Relaxed structures: P-3m1 BaMg2P2(0001) on P-3m1 AgScSe2(10-10)

3 cells of BaMg2P2(0001) on 2 of AgScSe2(10-10), with [01-10] along [1-21-3]; the film is strained by +3.1% and +1.0% in the plane and −1.0% along its normal. The learned potential PET-MAD placed the film on the substrate, for up to three pairs of terminations. DFT then relaxed up to 6 Å on each side of the interface, with the rest of the substrate held and the rest of the film rigid, and the same atoms of each slab alone.

The interface (14 Ag, 9 Ba, 18 Mg, 18 P, 14 Sc and 28 Se atoms), relaxed in r2SCAN+rVV10:
101
Lattice="3.8851 6.591 0 -3.8851 6.591 0 0 0 60.48" pbc="T T F"
Se -1.942 8.192 7.911
Se 1.943 8.192 7.911
Sc -0.001 2.927 9.094
Sc -0.001 9.518 9.094
Ag -0.004 6.527 9.151
Ag -0.004 13.118 9.151
Se -1.944 4.685 10.005
Se 1.941 4.685 10.005
Se 0 1.694 11.39
Se 0 8.285 11.39
Ag -1.945 6.482 12.329
Ag 1.94 6.482 12.329
Sc -1.943 9.883 12.39
Sc 1.942 9.883 12.39
Se 0 4.833 13.502
Se 0 11.424 13.502
Se -1.942 8.349 14.624
Se 1.942 8.349 14.624
Ag 0 0 15.745
Sc 0 3.295 15.745
Ag 0 6.591 15.745
Sc 0 9.886 15.745
Se -1.942 4.833 16.867
Se 1.942 4.833 16.867
Se 0 1.758 17.989
Se 0 8.349 17.989
Sc -1.942 3.295 19.11
Sc 1.943 3.295 19.11
Ag -1.942 6.591 19.11
Ag 1.942 6.591 19.11
Se 0 4.833 20.232
Se 0 11.424 20.232
Se -1.942 8.349 21.353
Se 1.942 8.349 21.353
Ag 0 0 22.475
Sc 0 3.295 22.475
Ag 0 6.591 22.475
Sc 0 9.886 22.475
Se -1.942 4.833 23.596
Se 1.942 4.833 23.596
Se 0 1.758 24.718
Se 0 8.349 24.718
Sc -1.866 3.338 25.804
Sc 1.887 3.337 25.771
Ag 1.78 6.712 26.042
Ag -1.759 6.697 26.067
Se -0.011 11.524 26.668
Se 0.023 4.819 26.963
Se -1.96 8.569 28.247
Se 1.862 8.572 28.246
Ag 3.704 6.79 28.73
Sc -0.021 10.294 28.929
Sc -0.076 3.54 29.499
Se -2.011 5.27 29.815
Se 1.995 5.11 30.163
Ag -0.682 7.669 30.382
Mg 2.426 7.123 32.03
Mg -1.455 9.847 32.142
P -0.194 2.899 32.315
Mg -1.609 5.165 32.275
P -0.165 7.436 32.762
P -0.153 11.796 33.301
Ba -2.772 7.487 34.903
Ba 1.141 9.56 34.939
Ba 1.106 5.232 34.979
P -1.461 5.223 37.007
P 2.424 7.42 37.007
P -1.461 9.617 37.007
Mg -0.16 3.026 37.759
Mg -0.16 7.42 37.759
Mg -0.16 11.814 37.759
Mg -1.469 5.221 39.61
Mg 2.416 7.418 39.61
Mg -1.469 9.615 39.61
P -0.167 3.024 40.363
P -0.167 7.418 40.363
P -0.167 11.812 40.363
Ba 1.127 5.221 42.438
Ba -2.758 7.418 42.438
Ba 1.127 9.616 42.438
P -1.461 5.223 44.51
P 2.424 7.42 44.51
P -1.461 9.617 44.51
Mg -0.16 3.026 45.262
Mg -0.16 7.42 45.262
Mg -0.16 11.814 45.262
Mg -1.469 5.221 47.112
Mg 2.416 7.418 47.112
Mg -1.469 9.615 47.112
P -0.167 3.024 47.865
P -0.167 7.418 47.865
P -0.167 11.812 47.865
Ba 1.132 5.221 49.917
Ba -2.753 7.418 49.917
Ba 1.132 9.615 49.917
P -1.463 5.219 52.062
P 2.422 7.416 52.062
P -1.463 9.613 52.062
Mg -0.162 3.025 52.583
Mg -0.162 7.419 52.583
Mg -0.162 11.813 52.583

The strained slab of P-3m1 BaMg2P2(0001) alone (9 Ba, 18 Mg and 18 P atoms), relaxed in r2SCAN+rVV10:
45
Lattice="3.8851 6.591 0 -3.8851 6.591 0 0 0 33.6" pbc="T T F"
Mg -1.469 5.222 6.651
Mg 2.416 7.419 6.651
Mg -1.469 9.616 6.651
P -0.165 3.024 7.175
P -0.165 7.418 7.175
P -0.165 11.812 7.175
Ba 1.127 5.222 9.32
Ba -2.758 7.419 9.32
Ba 1.127 9.616 9.32
P -1.455 5.223 11.373
P 2.43 7.42 11.373
P -1.455 9.617 11.373
Mg -0.153 3.025 12.125
Mg -0.153 7.419 12.125
Mg -0.153 11.813 12.125
Mg -1.463 5.221 13.975
Mg 2.422 7.418 13.975
Mg -1.463 9.615 13.975
P -0.161 3.024 14.728
P -0.161 7.418 14.728
P -0.161 11.812 14.728
Ba 1.134 5.221 16.803
Ba -2.751 7.418 16.803
Ba 1.134 9.615 16.803
P -1.455 5.223 18.875
P 2.43 7.42 18.875
P -1.455 9.617 18.875
Mg -0.153 3.025 19.627
Mg -0.153 7.419 19.627
Mg -0.153 11.813 19.627
Mg -1.463 5.221 21.478
Mg 2.422 7.418 21.478
Mg -1.463 9.615 21.478
P -0.161 3.024 22.231
P -0.161 7.418 22.231
P -0.161 11.812 22.231
Ba 1.138 5.221 24.283
Ba -2.747 7.418 24.283
Ba 1.138 9.614 24.283
P -1.457 5.219 26.427
P 2.428 7.416 26.427
P -1.457 9.613 26.427
Mg -0.156 3.025 26.949
Mg -0.156 7.419 26.949
Mg -0.156 11.813 26.949
